Relaxed structures: La2Lu2Ge2O

Superlattices of La2Lu2Ge2O and La2Lu2Si2O were built with (001) interfaces. Each has n planes of Ge and then n of Si, and n was varied. Indices refer to the conventional cell of the ordered crystal (I4/mmm). Each stands free: its atoms and lattice relaxed, so the two kinds of layer share one in-plane lattice. The two pure crystals are given unstrained, in the same structure.

La2Lu2Ge2O (I4/mmm), relaxed in r2SCAN:
{"group": "I4/mmm", "cell": {"a": 4.486, "c": 16.258}, "sites": [["Ge", "4e", 0, 0, 0.3746], ["La", "4e", 0, 0, 0.1753], ["Lu", "4c", 0, 0.5, 0], ["O", "2a", 0, 0, 0]]}

La2Lu2Ge2O (I4/mmm), relaxed in HSE12s:
{"group": "I4/mmm", "cell": {"a": 4.5, "c": 16.311}, "sites": [["Ge", "4e", 0, 0, 0.3734], ["La", "4e", 0, 0, 0.1751], ["Lu", "4c", 0, 0.5, 0], ["O", "2a", 0, 0, 0]]}

La2Lu2SiGeO (I4mm), 1 + 1 superlattice, relaxed in PBEsol:
{"group": "I4mm", "cell": {"a": 4.436, "c": 15.966}, "sites": [["Ge", "2a", 0, 0, 0.6266], ["La", "2a", 0, 0, 0.1751], ["La", "2a", 0, 0, 0.826], ["Lu", "4b", 0, 0.5, 0.4986], ["O", "2a", 0, 0, 0.0005], ["Si", "2a", 0, 0, 0.3745]]}

La2Lu2SiGeO (I4mm), 1 + 1 superlattice, relaxed in HSE06:
{"group": "I4mm", "cell": {"a": 4.491, "c": 16.216}, "sites": [["Ge", "2a", 0, 0, 0.6269], ["La", "2a", 0, 0, 0.1758], ["La", "2a", 0, 0, 0.8256], ["Lu", "4b", 0, 0.5, 0.4989], ["O", "2a", 0, 0, 0], ["Si", "2a", 0, 0, 0.374]]}

La2Lu2SiGeO (I4mm), 1 + 1 superlattice, relaxed in HSE12s:
{"group": "I4mm", "cell": {"a": 4.491, "c": 16.251}, "sites": [["Ge", "2a", 0, 0, 0.6267], ["La", "2a", 0, 0, 0.1759], ["La", "2a", 0, 0, 0.8256], ["Lu", "4b", 0, 0.5, 0.4989], ["O", "2a", 0, 0, 0.9999], ["Si", "2a", 0, 0, 0.3742]]}

La2Lu2SiGeO (P4/mmm), 2 + 2 superlattice, relaxed in PBEsol:
{"group": "P4/mmm", "cell": {"a": 4.436, "c": 15.962}, "sites": [["Ge", "2h", 0.5, 0.5, 0.1269], ["La", "2g", 0, 0, 0.1761], ["La", "2h", 0.5, 0.5, 0.3268], ["Lu", "2e", 0, 0.5, 0.5], ["Lu", "2f", 0, 0.5, 0], ["O", "1a", 0, 0, 0], ["O", "1d", 0.5, 0.5, 0.5], ["Si", "2g", 0, 0, 0.3747]]}

La2Lu2SiGeO (P4/mmm), 2 + 2 superlattice, relaxed in HSE06:
{"group": "P4/mmm", "cell": {"a": 4.49, "c": 16.216}, "sites": [["Ge", "2h", 0.5, 0.5, 0.127], ["La", "2g", 0, 0, 0.1768], ["La", "2h", 0.5, 0.5, 0.3263], ["Lu", "2e", 0, 0.5, 0.5], ["Lu", "2f", 0, 0.5, 0], ["O", "1a", 0, 0, 0], ["O", "1d", 0.5, 0.5, 0.5], ["Si", "2g", 0, 0, 0.3744]]}

La2Lu2SiGeO (P4/mmm), 2 + 2 superlattice, relaxed in HSE12s:
{"group": "P4/mmm", "cell": {"a": 4.491, "c": 16.248}, "sites": [["Ge", "2h", 0.5, 0.5, 0.1269], ["La", "2g", 0, 0, 0.1769], ["La", "2h", 0.5, 0.5, 0.3262], ["Lu", "2e", 0, 0.5, 0.5], ["Lu", "2f", 0, 0.5, 0], ["O", "1a", 0, 0, 0], ["O", "1d", 0.5, 0.5, 0.5], ["Si", "2g", 0, 0, 0.3745]]}

La2Lu2Si2O (I4/mmm), relaxed in PBEsol:
{"group": "I4/mmm", "cell": {"a": 4.427, "c": 15.921}, "sites": [["La", "4e", 0, 0, 0.1746], ["Lu", "4c", 0, 0.5, 0], ["O", "2a", 0, 0, 0], ["Si", "4e", 0, 0, 0.3744]]}

La2Lu2Si2O (I4/mmm), relaxed in HSE06:
{"group": "I4/mmm", "cell": {"a": 4.482, "c": 16.161}, "sites": [["La", "4e", 0, 0, 0.1751], ["Lu", "4c", 0, 0.5, 0], ["O", "2a", 0, 0, 0], ["Si", "4e", 0, 0, 0.374]]}

La2Lu2Si2O (I4/mmm), relaxed in HSE12s:
{"group": "I4/mmm", "cell": {"a": 4.482, "c": 16.195}, "sites": [["La", "4e", 0, 0, 0.1751], ["Lu", "4c", 0, 0.5, 0], ["O", "2a", 0, 0, 0], ["Si", "4e", 0, 0, 0.3741]]}
